Relaxed surfaces of MgPdAu6 (Fm-3m)

Miller indices refer to the conventional cell with roughly a = 8.2 Å. A slab's termination, or an adsorbate's site, needn't be the most stable one. Unless it was free, the lattice is the bulk crystal's, which may come from another functional.

A (111) slab (12 Au, 2 Mg and 2 Pd atoms), relaxed in RPBE with the first 8 atoms held:
16
Lattice="5.8864 0 0 -2.9432 5.0977 0 0 0 21.5293" pbc="T T F"
Au 1.451 0.838 5.9
Au 4.435 0.838 5.9
Au 2.943 3.422 5.9
Pd 0 3.398 6.025
Mg 0 0 8.313
Au 2.943 0 8.313
Au -1.472 2.549 8.313
Au 1.472 2.549 8.313
Au 0 1.697 10.698
Pd 2.943 1.699 10.667
Au -1.473 4.249 10.698
Au 1.473 4.249 10.698
Au 1.48 0.854 13.136
Au 4.406 0.854 13.136
Mg 0 3.398 13.146
Au 2.943 3.389 13.136

A (111) slab (12 Au, 2 Mg and 2 Pd atoms), relaxed in RPBE with the first 8 atoms held:
16
Lattice="5.8864 0 0 -2.9432 5.0977 0 0 0 21.5293" pbc="T T F"
Au 1.477 0.853 5.867
Au 4.409 0.853 5.867
Mg 0 3.398 5.868
Au 2.943 3.392 5.867
Au 0 1.699 8.313
Pd 2.943 1.699 8.313
Au -1.472 4.248 8.313
Au 1.472 4.248 8.313
Au 2.943 0.012 10.679
Au 1.482 2.543 10.679
Au 4.404 2.543 10.679
Mg 0 0 10.768
Pd 0 3.398 12.958
Au 1.455 0.84 13.121
Au 4.431 0.84 13.121
Au 2.943 3.418 13.121

A (111) slab with H added as an adsorbate (36 Au, 1 H, 6 Mg and 6 Pd atoms), relaxed in RPBE with the first 24 atoms held:
49
Lattice="0 10.1955 0 -8.8295 5.0977 0 0 0 21.5293" pbc="T T F"
Au -1.477 0.853 5.867
Mg -5.886 3.398 5.868
Au -2.943 3.392 5.867
Mg 0 3.398 5.868
Au -7.352 5.951 5.867
Au -4.421 5.951 5.867
Au -1.466 5.951 5.867
Au -5.886 8.489 5.867
Mg -2.943 8.496 5.868
Au 0 8.489 5.867
Au -7.364 11.048 5.867
Au -4.409 11.048 5.867
Pd -2.943 1.699 8.313
Au 0 1.699 8.313
Au -7.358 4.248 8.313
Au -4.415 4.248 8.313
Au -1.472 4.248 8.313
Pd -5.886 6.797 8.313
Au -2.943 6.797 8.313
Pd 0 6.797 8.313
Au -7.358 9.346 8.313
Au -4.415 9.346 8.313
Au -1.472 9.346 8.313
Au -5.886 11.895 8.313
Au -1.479 2.536 10.682
Au -5.869 5.11 10.691
Au -0.018 5.11 10.691
Au -7.343 7.637 10.681
Au -4.419 7.643 10.684
Au -1.467 7.643 10.684
Au -2.943 10.197 10.698
Au -7.373 12.735 10.681
Au -4.407 12.731 10.682
Mg -8.825 5.096 10.781
Mg -2.943 5.09 10.788
Mg -5.891 10.194 10.781
Pd -0.002 3.396 12.968
Pd -2.943 8.471 13.029
Pd -5.884 13.591 12.968
Au -2.943 3.387 13.118
Au -7.387 5.939 13.135
Au -5.903 8.514 13.123
Au -7.329 11.037 13.135
Au -4.431 11.023 13.124
Au -1.455 11.023 13.124
Au -8.813 13.612 13.123
Au -4.464 5.893 13.187
Au -1.423 5.893 13.187
H -2.943 6.883 13.797

A (111) slab with H added as an adsorbate (36 Au, 1 H, 6 Mg and 6 Pd atoms), relaxed in RPBE with the first 24 atoms held:
49
Lattice="0 10.1955 0 -8.8295 5.0977 0 0 0 21.5293" pbc="T T F"
Au -1.477 0.853 5.867
Mg -5.886 3.398 5.868
Au -2.943 3.392 5.867
Mg 0 3.398 5.868
Au -7.352 5.951 5.867
Au -4.421 5.951 5.867
Au -1.466 5.951 5.867
Au -5.886 8.489 5.867
Mg -2.943 8.496 5.868
Au 0 8.489 5.867
Au -7.364 11.048 5.867
Au -4.409 11.048 5.867
Pd -2.943 1.699 8.313
Au 0 1.699 8.313
Au -7.358 4.248 8.313
Au -4.415 4.248 8.313
Au -1.472 4.248 8.313
Pd -5.886 6.797 8.313
Au -2.943 6.797 8.313
Pd 0 6.797 8.313
Au -7.358 9.346 8.313
Au -4.415 9.346 8.313
Au -1.472 9.346 8.313
Au -5.886 11.895 8.313
Au -4.4 2.54 10.674
Au -1.488 2.549 10.696
Au -5.88 5.096 10.692
Au -7.341 7.633 10.678
Au -4.414 7.63 10.682
Au -1.451 7.638 10.678
Au -8.815 10.203 10.682
Au -2.952 10.21 10.696
Au -7.354 12.74 10.692
Mg -8.825 5.095 10.781
Mg -2.937 5.09 10.798
Mg -5.877 10.194 10.798
Pd -5.831 3.366 13.018
Pd -8.808 8.488 12.968
Pd -2.925 8.481 12.968
Au -1.405 0.811 13.127
Au -7.341 5.925 13.117
Au -4.376 5.94 13.136
Au -1.467 5.931 13.123
Au -5.87 8.5 13.123
Au -7.332 11.015 13.136
Au -8.801 13.591 13.117
Au -2.857 3.412 13.218
Au -4.383 10.963 13.218
H -4.488 2.591 13.845

A (111) slab with H added as an adsorbate (36 Au, 1 H, 6 Mg and 6 Pd atoms), relaxed in RPBE with the first 24 atoms held:
49
Lattice="0 10.1955 0 -8.8295 5.0977 0 0 0 21.5293" pbc="T T F"
Au -1.451 0.838 5.9
Au -2.943 3.422 5.9
Au -7.379 5.935 5.9
Au -4.394 5.935 5.9
Au -1.492 5.935 5.9
Au -5.886 8.52 5.9
Au 0 8.52 5.9
Au -7.337 11.033 5.9
Au -4.435 11.033 5.9
Pd -5.886 3.398 6.025
Pd 0 3.398 6.025
Pd -2.943 8.496 6.025
Mg 0 0 8.313
Au -4.415 2.549 8.313
Au -1.472 2.549 8.313
Au -5.886 5.098 8.313
Mg -2.943 5.098 8.313
Au 0 5.098 8.313
Au -7.358 7.647 8.313
Au -4.415 7.647 8.313
Au -1.472 7.647 8.313
Mg -5.886 10.195 8.313
Au -2.943 10.195 8.313
Au -7.358 12.744 8.313
Pd -2.945 1.701 10.666
Au -1.47 4.248 10.696
Au -7.363 4.251 10.692
Au -4.419 4.252 10.711
Au -8.815 6.789 10.728
Pd -5.893 6.785 10.69
Au -2.941 6.789 10.691
Au -7.35 9.348 10.691
Au -4.414 9.345 10.696
Au -1.457 9.338 10.728
Pd -8.823 11.907 10.69
Au -5.892 11.896 10.711
Au -1.537 0.887 13.127
Mg -5.861 3.384 13.145
Au -1.448 5.954 13.143
Au -5.88 8.472 13.143
Au -2.949 3.411 13.168
Mg -0.004 3.405 13.161
Au -7.302 5.988 13.228
Au -4.377 5.958 13.168
Au -0.007 8.428 13.228
Mg -2.95 8.496 13.161
Au -7.348 11.007 13.168
Au -4.428 11.044 13.168
H -7.816 4.513 14.136

A (111) slab with CO added as an adsorbate (36 Au, 1 C, 6 Mg, 1 O and 6 Pd atoms), relaxed in RPBE with the first 24 atoms held:
50
Lattice="0 10.1955 0 -8.8295 5.0977 0 0 0 21.5293" pbc="T T F"
Au -1.477 0.853 5.867
Mg -5.886 3.398 5.868
Au -2.943 3.392 5.867
Mg 0 3.398 5.868
Au -7.352 5.951 5.867
Au -4.421 5.951 5.867
Au -1.466 5.951 5.867
Au -5.886 8.489 5.867
Mg -2.943 8.496 5.868
Au 0 8.489 5.867
Au -7.364 11.048 5.867
Au -4.409 11.048 5.867
Pd -2.943 1.699 8.313
Au 0 1.699 8.313
Au -7.358 4.248 8.313
Au -4.415 4.248 8.313
Au -1.472 4.248 8.313
Pd -5.886 6.797 8.313
Au -2.943 6.797 8.313
Pd 0 6.797 8.313
Au -7.358 9.346 8.313
Au -4.415 9.346 8.313
Au -1.472 9.346 8.313
Au -5.886 11.895 8.313
Au -1.485 2.528 10.677
Au -5.876 5.117 10.677
Au -0.01 5.117 10.677
Au -7.335 7.643 10.677
Au -4.394 7.657 10.73
Au -1.491 7.656 10.729
Au -2.943 10.17 10.73
Au -7.381 12.741 10.677
Au -4.402 12.724 10.677
Mg -8.825 5.099 10.782
Mg -2.943 5.09 10.782
Mg -5.891 10.197 10.782
Pd 0 3.396 12.958
Pd -5.886 13.591 12.958
Au -1.427 0.865 13.126
Au -2.943 3.395 13.132
Au -7.358 5.945 13.132
Au -4.408 5.897 13.126
Au -1.479 5.897 13.126
Au -5.924 8.523 13.126
Au -7.358 11.043 13.132
Au -4.459 11.06 13.126
Au -8.792 13.621 13.126
Pd -2.944 8.493 13.22
C -2.94 8.491 15.136
O -2.938 8.489 16.289

A (111) slab with CO added as an adsorbate (36 Au, 1 C, 6 Mg, 1 O and 6 Pd atoms), relaxed in RPBE with the first 24 atoms held:
50
Lattice="0 10.1955 0 -8.8295 5.0977 0 0 0 21.5293" pbc="T T F"
Au -1.451 0.838 5.9
Au -2.943 3.422 5.9
Au -7.379 5.935 5.9
Au -4.394 5.935 5.9
Au -1.492 5.935 5.9
Au -5.886 8.52 5.9
Au 0 8.52 5.9
Au -7.337 11.033 5.9
Au -4.435 11.033 5.9
Pd -5.886 3.398 6.025
Pd 0 3.398 6.025
Pd -2.943 8.496 6.025
Mg 0 0 8.313
Au -4.415 2.549 8.313
Au -1.472 2.549 8.313
Au -5.886 5.098 8.313
Mg -2.943 5.098 8.313
Au 0 5.098 8.313
Au -7.358 7.647 8.313
Au -4.415 7.647 8.313
Au -1.472 7.647 8.313
Mg -5.886 10.195 8.313
Au -2.943 10.195 8.313
Au -7.358 12.744 8.313
Pd -2.942 1.701 10.675
Au 0 1.707 10.721
Au -1.466 4.246 10.72
Au -4.416 4.256 10.697
Pd -5.888 6.798 10.675
Au -2.949 6.796 10.697
Pd 0 6.796 10.675
Au -7.362 9.344 10.72
Au -1.466 9.342 10.697
Au -4.413 9.354 10.697
Au -5.879 11.894 10.697
Au -7.363 14.44 10.697
Au -2.961 3.389 13.14
Au -7.337 5.937 13.139
Au -1.47 5.971 13.141
Au -5.866 8.487 13.14
Au -1.491 11.035 13.14
Au -7.358 11.069 13.141
Mg -5.886 3.401 13.163
Au -4.414 5.95 13.162
Mg -2.943 8.498 13.163
Au 0 8.497 13.162
Au -4.414 11.048 13.162
Mg 0.001 3.401 13.255
C -8.819 8.498 15.616
O -8.81 8.499 16.756
